Relaxed structures from a DFT study of the reaction ZnEt* → Zn* + Et* (further dissociation; following ZnEt2 → ZnEt* + Et*; the grafted Zn is bonded to three Mo of the surface) on bare Mo(110)

They can include metastable forms and reference structures, such as a clean host or a free molecule. Learned potentials proposed many of the starting structures, and made any amorphous part.

A slab (C4H10Mo64Zn), relaxed in r2SCAN+rVV10 with the first 32 atoms held:
79
Lattice="10.8912 0 0 -3.6304 10.2683 0 0 0 25" pbc="T T F"
Mo 0.908 1.284 6
Mo 3.63 1.284 6
Mo 6.353 1.284 6
Mo 9.076 1.284 6
Mo 0 3.851 6
Mo 2.723 3.851 6
Mo 5.446 3.851 6
Mo 8.168 3.851 6
Mo -0.908 6.418 6
Mo 1.815 6.418 6
Mo 4.538 6.418 6
Mo 7.261 6.418 6
Mo -1.815 8.985 6
Mo 0.908 8.985 6
Mo 3.63 8.985 6
Mo 6.353 8.985 6
Mo 0 0 8.223
Mo 2.723 0 8.223
Mo 5.446 0 8.223
Mo 8.168 0 8.223
Mo -0.908 2.567 8.223
Mo 1.815 2.567 8.223
Mo 4.538 2.567 8.223
Mo 7.261 2.567 8.223
Mo -1.815 5.134 8.223
Mo 0.908 5.134 8.223
Mo 3.63 5.134 8.223
Mo 6.353 5.134 8.223
Mo -2.723 7.701 8.223
Mo 0 7.701 8.223
Mo 2.723 7.701 8.223
Mo 5.446 7.701 8.223
Mo 0.896 1.277 10.449
Mo 6.348 1.292 10.444
Mo -0.918 6.417 10.44
Mo 1.823 6.412 10.447
Mo 4.536 6.435 10.446
Mo 3.642 8.983 10.446
Mo 3.62 1.297 10.46
Mo 9.082 1.28 10.451
Mo -0.002 3.844 10.454
Mo 2.729 3.844 10.454
Mo 8.169 3.845 10.454
Mo 5.433 3.856 10.464
Mo 7.258 6.415 10.459
Mo -1.816 8.991 10.457
Mo 0.911 8.986 10.45
Mo 6.356 8.982 10.462
Mo -0.004 0.013 12.59
Mo 5.447 0.002 12.564
Mo -0.884 2.576 12.597
Mo 1.816 2.598 12.617
Mo 7.278 2.569 12.556
Mo -1.82 5.146 12.589
Mo 3.605 5.126 12.62
Mo 6.371 5.137 12.577
Mo 0.856 5.178 12.575
Mo -2.726 7.707 12.597
Mo -0.015 7.694 12.595
Mo 2.703 7.68 12.623
Mo 5.43 7.692 12.591
Mo -0.904 10.243 12.59
Mo 4.539 10.256 12.583
Mo 4.536 2.57 12.695
C 3.318 3.433 14.389
H 5.16 2.132 14.594
H 2.294 3.074 14.684
H 3.302 4.522 14.673
Zn 1.239 8.763 14.758
C 4.372 2.708 15.207
H 3.947 1.924 15.833
H 4.981 3.393 15.796
H 2.539 0.072 15.983
H -1.385 8.677 16.435
C 0.713 9.255 16.588
C -0.782 9.554 16.682
H 1.315 10.121 16.885
H 0.991 8.436 17.258
H -1.076 9.881 17.686

A slab (C4H10Mo64Zn), relaxed in r2SCAN+rVV10 with the first 32 atoms held:
79
Lattice="10.8912 0 0 -3.6304 10.2683 0 0 0 25" pbc="T T F"
Mo 0.908 1.284 6
Mo 3.63 1.284 6
Mo 6.353 1.284 6
Mo 9.076 1.284 6
Mo 0 3.851 6
Mo 2.723 3.851 6
Mo 5.446 3.851 6
Mo 8.168 3.851 6
Mo -0.908 6.418 6
Mo 1.815 6.418 6
Mo 4.538 6.418 6
Mo 7.261 6.418 6
Mo -1.815 8.985 6
Mo 0.908 8.985 6
Mo 3.63 8.985 6
Mo 6.353 8.985 6
Mo 0 0 8.223
Mo 2.723 0 8.223
Mo 5.446 0 8.223
Mo 8.168 0 8.223
Mo -0.908 2.567 8.223
Mo 1.815 2.567 8.223
Mo 4.538 2.567 8.223
Mo 7.261 2.567 8.223
Mo -1.815 5.134 8.223
Mo 0.908 5.134 8.223
Mo 3.63 5.134 8.223
Mo 6.353 5.134 8.223
Mo -2.723 7.701 8.223
Mo 0 7.701 8.223
Mo 2.723 7.701 8.223
Mo 5.446 7.701 8.223
Mo 0.896 1.277 10.448
Mo 6.348 1.293 10.444
Mo -0.917 6.417 10.442
Mo 1.823 6.411 10.447
Mo 4.537 6.434 10.445
Mo 3.642 8.983 10.445
Mo 3.618 1.297 10.461
Mo 9.082 1.281 10.451
Mo -0.001 3.844 10.454
Mo 2.73 3.844 10.453
Mo 8.169 3.846 10.455
Mo 5.432 3.855 10.464
Mo 7.258 6.415 10.46
Mo -1.817 8.989 10.457
Mo 0.912 8.988 10.453
Mo 6.355 8.983 10.462
Mo -0.005 0.014 12.589
Mo 5.447 0.001 12.563
Mo -0.883 2.572 12.597
Mo 1.814 2.597 12.619
Mo 7.276 2.568 12.557
Mo -1.819 5.145 12.588
Mo 3.605 5.126 12.62
Mo 6.37 5.136 12.578
Mo 0.858 5.176 12.575
Mo -2.725 7.707 12.597
Mo -0.017 7.694 12.593
Mo 2.706 7.678 12.622
Mo 5.428 7.691 12.591
Mo -0.909 10.245 12.591
Mo 4.537 10.255 12.582
Mo 4.534 2.57 12.697
C 3.314 3.434 14.39
H 5.154 2.131 14.595
H 2.287 3.078 14.682
H 3.3 4.523 14.674
Zn 1.261 8.753 14.756
C 4.363 2.703 15.207
H 3.936 1.915 15.827
H 4.97 3.384 15.804
H 2.54 0.071 15.909
H -1.39 8.68 16.374
C 0.703 9.267 16.573
C -0.796 9.562 16.627
H 1.294 10.14 16.869
H 0.969 8.46 17.263
H -1.117 9.902 17.619

A slab (C4H10Mo64Zn), relaxed in r2SCAN+rVV10 with the first 32 atoms held:
79
Lattice="10.8912 0 0 -3.6304 10.2683 0 0 0 25" pbc="T T F"
Mo 0.908 1.284 6
Mo 3.63 1.284 6
Mo 6.353 1.284 6
Mo 9.076 1.284 6
Mo 0 3.851 6
Mo 2.723 3.851 6
Mo 5.446 3.851 6
Mo 8.168 3.851 6
Mo -0.908 6.418 6
Mo 1.815 6.418 6
Mo 4.538 6.418 6
Mo 7.261 6.418 6
Mo -1.815 8.985 6
Mo 0.908 8.985 6
Mo 3.63 8.985 6
Mo 6.353 8.985 6
Mo 0 0 8.223
Mo 2.723 0 8.223
Mo 5.446 0 8.223
Mo 8.168 0 8.223
Mo -0.908 2.567 8.223
Mo 1.815 2.567 8.223
Mo 4.538 2.567 8.223
Mo 7.261 2.567 8.223
Mo -1.815 5.134 8.223
Mo 0.908 5.134 8.223
Mo 3.63 5.134 8.223
Mo 6.353 5.134 8.223
Mo -2.723 7.701 8.223
Mo 0 7.701 8.223
Mo 2.723 7.701 8.223
Mo 5.446 7.701 8.223
Mo 6.341 1.295 10.449
Mo 9.077 1.293 10.431
Mo 1.819 6.412 10.431
Mo 4.545 6.428 10.438
Mo 3.633 8.982 10.443
Mo 0.911 1.274 10.459
Mo 3.634 1.292 10.47
Mo 0.002 3.849 10.45
Mo 2.735 3.842 10.458
Mo 5.433 3.855 10.467
Mo 8.169 3.855 10.459
Mo -0.921 6.427 10.46
Mo 7.24 6.413 10.455
Mo -1.81 8.985 10.454
Mo 0.889 8.994 10.459
Mo 6.36 8.979 10.459
Mo 8.189 0.039 12.573
Mo 10.843 0.042 12.569
Mo -0.888 2.58 12.595
Mo 1.802 2.603 12.606
Mo 7.27 2.595 12.568
Mo -1.805 5.131 12.588
Mo 3.616 5.112 12.608
Mo 6.372 5.149 12.584
Mo 0.837 5.18 12.571
Mo 2.71 7.637 12.579
Mo 0.039 7.681 12.604
Mo 5.447 7.718 12.64
Mo 8.134 7.738 12.633
Mo 1.838 10.256 12.607
Mo 4.532 2.558 12.694
Mo -0.925 10.212 12.692
C 3.325 3.453 14.39
C -1.207 8.536 14.355
H 2.383 0.535 14.61
H 5.13 2.105 14.614
H -2.159 7.988 14.63
Zn 3.546 9.038 14.573
H 2.299 3.099 14.682
H 3.304 4.542 14.669
H -0.405 7.84 14.72
C 4.385 2.741 15.215
C -1.141 9.815 15.181
H 5.026 3.443 15.747
H -0.196 9.889 15.721
H 3.962 2.013 15.908
H -1.982 9.891 15.873

A slab (C4H10Mo64Zn), relaxed in r2SCAN+rVV10 with the first 32 atoms held:
79
Lattice="10.8912 0 0 -3.6304 10.2683 0 0 0 25" pbc="T T F"
Mo 0.908 1.284 6
Mo 3.63 1.284 6
Mo 6.353 1.284 6
Mo 9.076 1.284 6
Mo 0 3.851 6
Mo 2.723 3.851 6
Mo 5.446 3.851 6
Mo 8.168 3.851 6
Mo -0.908 6.418 6
Mo 1.815 6.418 6
Mo 4.538 6.418 6
Mo 7.261 6.418 6
Mo -1.815 8.985 6
Mo 0.908 8.985 6
Mo 3.63 8.985 6
Mo 6.353 8.985 6
Mo 0 0 8.223
Mo 2.723 0 8.223
Mo 5.446 0 8.223
Mo 8.168 0 8.223
Mo -0.908 2.567 8.223
Mo 1.815 2.567 8.223
Mo 4.538 2.567 8.223
Mo 7.261 2.567 8.223
Mo -1.815 5.134 8.223
Mo 0.908 5.134 8.223
Mo 3.63 5.134 8.223
Mo 6.353 5.134 8.223
Mo -2.723 7.701 8.223
Mo 0 7.701 8.223
Mo 2.723 7.701 8.223
Mo 5.446 7.701 8.223
Mo 0.893 1.287 10.445
Mo 3.627 1.305 10.444
Mo -0.903 6.412 10.445
Mo 4.533 6.431 10.449
Mo 7.263 6.402 10.435
Mo -1.809 8.99 10.446
Mo 6.359 1.28 10.463
Mo 9.095 1.277 10.458
Mo -0.004 3.845 10.46
Mo 2.726 3.848 10.458
Mo 8.172 3.843 10.455
Mo 5.432 3.851 10.464
Mo 1.813 6.415 10.45
Mo 0.921 8.977 10.453
Mo 3.632 8.989 10.451
Mo 6.341 8.996 10.462
Mo 2.761 0.018 12.566
Mo 5.424 0.021 12.569
Mo -0.893 2.569 12.6
Mo 1.811 2.615 12.612
Mo 7.28 2.593 12.56
Mo -1.804 5.12 12.608
Mo 3.607 5.142 12.627
Mo 6.372 5.13 12.573
Mo 0.852 5.185 12.574
Mo -0.028 7.713 12.626
Mo 2.76 7.682 12.633
Mo 5.481 7.652 12.561
Mo 8.137 7.665 12.577
Mo -3.613 10.262 12.614
Mo 4.542 2.589 12.693
Mo 4.502 10.247 12.709
C 3.326 3.448 14.395
C 2.999 9.405 14.356
H 5.193 2.205 14.617
H 2.782 8.324 14.621
Zn -1.817 8.993 14.577
H 5.174 10.099 14.602
H 2.301 3.085 14.678
H 3.301 4.535 14.68
H 2.084 9.932 14.728
C 4.371 2.724 15.227
C 4.204 9.854 15.174
H 7.628 0.485 15.754
H 3.939 1.911 15.812
H 4.565 9.059 15.829
H 4.94 3.408 15.857

A slab (C4H10Mo64Zn), relaxed in r2SCAN+rVV10 with the first 32 atoms held:
79
Lattice="10.8912 0 0 -3.6304 10.2683 0 0 0 25" pbc="T T F"
Mo 0.908 1.284 6
Mo 3.63 1.284 6
Mo 6.353 1.284 6
Mo 9.076 1.284 6
Mo 0 3.851 6
Mo 2.723 3.851 6
Mo 5.446 3.851 6
Mo 8.168 3.851 6
Mo -0.908 6.418 6
Mo 1.815 6.418 6
Mo 4.538 6.418 6
Mo 7.261 6.418 6
Mo -1.815 8.985 6
Mo 0.908 8.985 6
Mo 3.63 8.985 6
Mo 6.353 8.985 6
Mo 0 0 8.223
Mo 2.723 0 8.223
Mo 5.446 0 8.223
Mo 8.168 0 8.223
Mo -0.908 2.567 8.223
Mo 1.815 2.567 8.223
Mo 4.538 2.567 8.223
Mo 7.261 2.567 8.223
Mo -1.815 5.134 8.223
Mo 0.908 5.134 8.223
Mo 3.63 5.134 8.223
Mo 6.353 5.134 8.223
Mo -2.723 7.701 8.223
Mo 0 7.701 8.223
Mo 2.723 7.701 8.223
Mo 5.446 7.701 8.223
Mo 0.898 1.281 10.449
Mo 6.34 1.294 10.45
Mo 9.074 1.29 10.43
Mo 1.817 6.412 10.434
Mo 4.539 6.426 10.441
Mo 3.631 8.981 10.439
Mo 3.631 1.297 10.461
Mo 0.002 3.847 10.453
Mo 2.735 3.84 10.458
Mo 5.437 3.859 10.469
Mo 8.171 3.852 10.458
Mo -0.925 6.428 10.463
Mo 7.246 6.415 10.463
Mo -1.814 8.982 10.456
Mo 0.897 8.989 10.454
Mo 6.368 8.972 10.464
Mo 8.189 0.037 12.576
Mo 10.847 0.059 12.561
Mo -0.889 2.583 12.599
Mo 1.812 2.581 12.631
Mo 7.274 2.591 12.566
Mo 3.616 5.104 12.617
Mo 6.37 5.147 12.583
Mo 9.077 5.125 12.598
Mo 0.842 5.158 12.568
Mo 2.681 7.635 12.582
Mo 0.01 7.663 12.61
Mo 5.417 7.71 12.61
Mo 1.832 10.241 12.588
Mo -0.948 10.251 12.611
Mo 4.529 2.564 12.694
Mo -2.695 7.716 12.718
C 3.327 3.422 14.401
C -1.209 8.571 14.368
H 5.162 2.108 14.589
H 7.497 7.898 14.594
Zn 3.594 8.995 14.568
H -0.997 9.658 14.617
H 2.301 3.066 14.692
H 3.318 4.507 14.69
H -0.306 8.038 14.759
C 4.378 2.68 15.208
C -2.425 8.134 15.175
H 3.948 1.892 15.827
H 4.992 3.354 15.806
H -2.229 7.234 15.757
H -2.789 8.934 15.824

A slab (C4H10Mo64Zn), relaxed in r2SCAN+rVV10 with the first 32 atoms held:
79
Lattice="10.8912 0 0 -3.6304 10.2683 0 0 0 25" pbc="T T F"
Mo 0.908 1.284 6
Mo 3.63 1.284 6
Mo 6.353 1.284 6
Mo 9.076 1.284 6
Mo 0 3.851 6
Mo 2.723 3.851 6
Mo 5.446 3.851 6
Mo 8.168 3.851 6
Mo -0.908 6.418 6
Mo 1.815 6.418 6
Mo 4.538 6.418 6
Mo 7.261 6.418 6
Mo -1.815 8.985 6
Mo 0.908 8.985 6
Mo 3.63 8.985 6
Mo 6.353 8.985 6
Mo 0 0 8.223
Mo 2.723 0 8.223
Mo 5.446 0 8.223
Mo 8.168 0 8.223
Mo -0.908 2.567 8.223
Mo 1.815 2.567 8.223
Mo 4.538 2.567 8.223
Mo 7.261 2.567 8.223
Mo -1.815 5.134 8.223
Mo 0.908 5.134 8.223
Mo 3.63 5.134 8.223
Mo 6.353 5.134 8.223
Mo -2.723 7.701 8.223
Mo 0 7.701 8.223
Mo 2.723 7.701 8.223
Mo 5.446 7.701 8.223
Mo 6.345 1.298 10.442
Mo 9.084 1.276 10.45
Mo -0.923 6.414 10.437
Mo 1.829 6.406 10.443
Mo 4.539 6.436 10.445
Mo 0.911 8.993 10.448
Mo 3.642 8.986 10.445
Mo 0.912 1.266 10.465
Mo 3.63 1.296 10.458
Mo -0.004 3.845 10.455
Mo 2.727 3.841 10.452
Mo 8.165 3.849 10.45
Mo 5.428 3.859 10.469
Mo 7.259 6.402 10.45
Mo -1.823 8.995 10.457
Mo 6.371 8.978 10.468
Mo 5.425 0.014 12.566
Mo -0.896 2.596 12.575
Mo 1.817 2.614 12.6
Mo 7.285 2.573 12.551
Mo 3.619 5.122 12.63
Mo 6.38 5.143 12.581
Mo -1.823 5.158 12.598
Mo 0.863 5.165 12.573
Mo 0.014 7.649 12.562
Mo 2.752 7.65 12.626
Mo -2.707 7.714 12.638
Mo 5.428 7.684 12.579
Mo 4.523 10.254 12.555
Mo 0.002 0.007 12.69
Mo 4.527 2.581 12.692
Mo -0.891 10.201 12.656
C 3.318 3.447 14.394
C -2.499 9.415 14.419
H 10.195 0.464 14.57
H 5.166 2.164 14.611
Zn 1.232 8.767 14.59
H 2.294 3.078 14.675
H 3.286 4.535 14.679
H -2.475 8.33 14.708
H -1.479 9.779 14.718
C 4.377 2.734 15.218
C -3.568 10.148 15.207
H 3.957 1.948 15.847
H 4.974 3.429 15.807
H 6.689 9.468 15.776
H 0.477 0.656 15.851
